Relaxed structures: P-3m1 Ta2C(0001) on Fm-3m Ir(111)

3 cells of Ta2C(0001) on 4 of Ir(111), with [01-10] along [10-1]; the film is strained by +0.9% and +0.9% in the plane and −0.5% along its normal. The learned potential PET-MAD placed the film on the substrate, for up to three pairs of terminations. DFT then relaxed up to 6 Å on each side of the interface, with the rest of the substrate held and the rest of the film rigid, and the same atoms of each slab alone.

The strained slab of P-3m1 Ta2C(0001) alone (9 C and 18 Ta atoms), relaxed in r2SCAN+rVV10:
27
Lattice="5.4201 0 0 -2.71 4.694 0 0 0 25.6" pbc="T T F"
Ta -0.715 1.293 6.664
Ta 1.995 2.858 6.664
Ta -0.715 4.423 6.664
C 2.898 1.292 7.869
C 0.188 2.857 7.869
C -2.522 4.422 7.869
Ta 1.093 1.295 9.108
Ta -1.617 2.86 9.108
Ta 1.093 4.424 9.108
Ta -0.719 1.286 11.559
Ta 1.991 2.851 11.559
Ta -0.719 4.415 11.559
C 2.895 1.287 12.801
C 0.185 2.852 12.801
C -2.525 4.416 12.801
Ta 1.089 1.287 14.043
Ta -1.621 2.851 14.043
Ta 1.089 4.416 14.043
Ta -0.714 1.288 16.457
Ta 1.996 2.853 16.457
Ta -0.714 4.417 16.457
C 2.9 1.289 17.682
C 0.19 2.853 17.682
C -2.52 4.418 17.682
Ta 1.091 1.288 18.932
Ta -1.619 2.852 18.932
Ta 1.091 4.417 18.932
